Relaxed structures: Fm-3m Pt(100) on Fm-3m Yb(100)

2 cells of Pt(100) on 1 of Yb(100), with [010] along [011]; the film is strained by −3.9% and −3.9% in the plane and +5.4% along its normal. The learned potential PET-MAD placed the film on the substrate, for up to three pairs of terminations. DFT then relaxed up to 6 Å on each side of the interface, with the rest of the substrate held and the rest of the film rigid, and the same atoms of each slab alone.

The interface (Pt12Yb5), relaxed in r2SCAN+rVV10:
17
Lattice="3.7827 0 0 0 3.7827 0 0 0 38.4" pbc="T T F"
Yb 3.782 3.774 7.142
Yb 1.889 1.887 9.952
Yb 0 0 12.807
Yb 1.903 1.891 15.456
Yb 0.03 3.781 18.367
Pt 0.035 1.89 20.469
Pt 1.926 3.781 20.477
Pt 1.928 1.89 22.538
Pt 0.036 3.781 22.597
Pt 0.037 1.889 24.628
Pt 1.928 3.781 24.628
Pt 1.928 1.889 26.681
Pt 0.037 3.78 26.681
Pt 0.034 1.887 28.749
Pt 1.926 3.779 28.749
Pt 1.923 1.887 30.771
Pt 0.032 3.778 30.771

The strained slab of Fm-3m Pt(100) alone (Pt12), relaxed in r2SCAN+rVV10:
12
Lattice="3.7827 0 0 0 3.7827 0 0 0 24" pbc="T T F"
Pt 1.94 0.001 6.885
Pt 0.05 1.892 6.886
Pt 0.051 0 8.91
Pt 1.943 1.892 8.911
Pt 1.946 0 10.973
Pt 0.055 1.891 10.972
Pt 0.057 0 13.027
Pt 1.949 1.892 13.027
Pt 0.055 1.89 15.094
Pt 1.946 3.781 15.094
Pt 1.944 1.889 17.117
Pt 0.052 3.78 17.117
